Relaxed surfaces of YMo6Se8 (R-3)

Miller indices refer to the conventional cell with roughly a = 9.5 Å, c = 11.9 Å. A slab's termination, or an adsorbate's site, needn't be the most stable one. Unless it was free, the lattice is the bulk crystal's, which may come from another functional.

A (10-11) slab (24 Mo, 32 Se and 4 Y atoms), relaxed in RPBE with the first 30 atoms held:
60
Lattice="6.8368 0 0 0.0941 13.6733 0 0 0 28.973" pbc="T T F"
Mo 1.662 2.926 11.461
Mo 1.709 9.763 11.461
Mo 3.089 5.247 11.586
Mo 3.136 12.084 11.586
Se 6.026 1.726 11.962
Se 6.073 8.563 11.962
Se 2.565 0.887 12.79
Se 2.612 7.723 12.79
Mo 3.993 3.062 12.87
Se 5.287 5.251 12.865
Mo 4.04 9.898 12.87
Se 5.334 12.087 12.865
Se 1.768 4.353 13.635
Se 1.815 11.19 13.635
Y 0.047 0.047 14.486
Y 0.094 6.883 14.486
Se 5.21 2.577 15.338
Se 5.257 9.413 15.338
Se 1.691 1.679 16.108
Mo 2.985 3.868 16.103
Se 1.738 8.516 16.108
Mo 3.032 10.705 16.103
Se 4.413 6.043 16.183
Se 4.46 12.88 16.183
Se 0.952 5.204 17.01
Se 0.999 12.04 17.01
Mo 3.889 1.683 17.387
Mo 3.936 8.519 17.387
Mo 5.316 4.004 17.512
Mo 5.363 10.841 17.512
Se 5.073 2.754 8.373
Se 5.13 9.468 8.468
Se 1.821 1.825 8.907
Se 1.651 8.475 9.23
Se 4.205 12.813 9.243
Mo 2.999 3.964 9.342
Mo 3.008 10.569 9.276
Se 4.402 6.064 9.404
Y 6.406 0.564 9.511
Se 0.953 11.843 10.072
Se 0.912 5.128 10.168
Mo 3.801 1.703 10.509
Mo 3.885 8.503 10.544
Mo 5.299 3.99 10.682
Mo 5.303 10.796 10.663
Mo 1.678 2.94 18.291
Mo 1.769 9.807 18.31
Mo 3.187 12.1 18.429
Mo 3.177 5.227 18.464
Se 6.066 1.802 18.805
Se 6.119 8.76 18.901
Y 0.572 6.366 19.462
Se 2.576 0.866 19.569
Mo 3.979 2.966 19.631
Se 2.867 7.79 19.73
Mo 4.064 10.034 19.697
Se 5.421 12.128 19.743
Se 5.157 5.105 20.066
Se 1.942 11.135 20.505
Se 1.905 4.176 20.6

A (10-11) slab with OH added as an adsorbate (1 H, 24 Mo, 1 O, 32 Se and 4 Y atoms), relaxed in RPBE with the first 31 atoms held:
62
Lattice="6.8368 0 0 0.0941 13.6733 0 0 0 28.973" pbc="T T F"
Se 5.073 2.754 7.123
Se 5.13 9.468 7.218
Se 1.821 1.825 7.657
Se 1.651 8.475 7.98
Mo 3.008 10.569 8.026
Se 4.205 12.813 7.993
Mo 2.999 3.964 8.092
Se 4.402 6.064 8.154
Y 6.406 0.564 8.261
Se 0.953 11.843 8.822
Se 0.912 5.128 8.918
Mo 3.801 1.703 9.259
Mo 3.885 8.503 9.294
Mo 5.299 3.99 9.432
Mo 5.303 10.796 9.413
Mo 1.662 2.926 10.211
Mo 1.709 9.763 10.211
Mo 3.089 5.247 10.336
Mo 3.136 12.084 10.336
Se 6.026 1.726 10.712
Se 6.073 8.563 10.712
Se 2.565 0.887 11.54
Se 2.612 7.723 11.54
Mo 3.993 3.062 11.62
Se 5.287 5.251 11.615
Mo 4.04 9.898 11.62
Se 5.334 12.087 11.615
Se 1.768 4.353 12.385
Se 1.815 11.19 12.385
Y 0.047 0.047 13.236
Y 0.094 6.883 13.236
Se 5.198 2.583 14.096
Se 5.334 9.405 14.066
Se 1.686 1.641 14.834
Se 1.802 8.487 14.849
Mo 3.1 10.672 14.815
Mo 2.963 3.837 14.866
Se 4.517 12.844 14.916
Se 4.402 5.998 15.027
Se 0.93 5.168 15.818
Se 1.072 11.978 15.751
Mo 3.887 1.632 16.14
Mo 4.027 8.515 16.121
Mo 5.283 3.925 16.348
Mo 5.442 10.839 16.262
Mo 1.675 2.884 17.038
Mo 1.834 9.77 17.037
Mo 3.108 5.172 17.243
Mo 3.257 12.051 17.177
Se 6.038 1.732 17.616
Se 6.201 8.635 17.589
Se 2.6 0.808 18.326
Mo 3.964 2.939 18.433
Se 2.893 7.717 18.37
Mo 4.151 9.96 18.427
Se 5.492 12.062 18.507
Se 5.231 5.087 18.687
Se 1.843 4.127 19.333
Se 2.027 11.05 19.252
Y 0.541 6.712 19.476
O 0.347 7.274 21.375
H 0.32 7.515 22.306

A (10-11) slab (24 Mo, 32 Se and 4 Y atoms), relaxed in RPBE with the first 31 atoms held:
60
Lattice="6.8368 0 0 0.0941 13.6733 0 0 0 28.973" pbc="T T F"
Se 5.073 2.754 7.123
Se 5.13 9.468 7.218
Se 1.821 1.825 7.657
Se 1.651 8.475 7.98
Mo 3.008 10.569 8.026
Se 4.205 12.813 7.993
Mo 2.999 3.964 8.092
Se 4.402 6.064 8.154
Y 6.406 0.564 8.261
Se 0.953 11.843 8.822
Se 0.912 5.128 8.918
Mo 3.801 1.703 9.259
Mo 3.885 8.503 9.294
Mo 5.299 3.99 9.432
Mo 5.303 10.796 9.413
Mo 1.662 2.926 10.211
Mo 1.709 9.763 10.211
Mo 3.089 5.247 10.336
Mo 3.136 12.084 10.336
Se 6.026 1.726 10.712
Se 6.073 8.563 10.712
Se 2.565 0.887 11.54
Se 2.612 7.723 11.54
Mo 3.993 3.062 11.62
Se 5.287 5.251 11.615
Mo 4.04 9.898 11.62
Se 5.334 12.087 11.615
Se 1.768 4.353 12.385
Se 1.815 11.19 12.385
Y 0.047 0.047 13.236
Y 0.094 6.883 13.236
Se 5.24 2.558 14.124
Se 5.298 9.375 14.091
Se 1.715 1.612 14.826
Mo 3.058 10.636 14.831
Mo 3.029 3.794 14.88
Se 1.789 8.432 14.879
Se 4.475 12.809 14.907
Se 4.47 5.972 15.082
Se 0.945 5.082 15.702
Se 1.015 11.939 15.742
Mo 3.897 1.586 16.147
Mo 4.002 8.497 16.173
Mo 5.392 10.83 16.272
Mo 5.304 3.869 16.405
Mo 1.667 2.838 17.037
Mo 1.794 9.743 17.056
Mo 3.194 12.035 17.17
Mo 3.155 5.12 17.26
Se 6.041 1.667 17.621
Se 6.155 8.736 17.697
Y 0.528 6.264 18.156
Se 2.54 0.756 18.311
Mo 3.937 2.847 18.431
Se 2.857 7.709 18.466
Mo 4.073 9.983 18.462
Se 5.425 12.079 18.506
Se 5.127 4.992 18.899
Se 1.942 11.06 19.253
Se 1.845 4.073 19.352
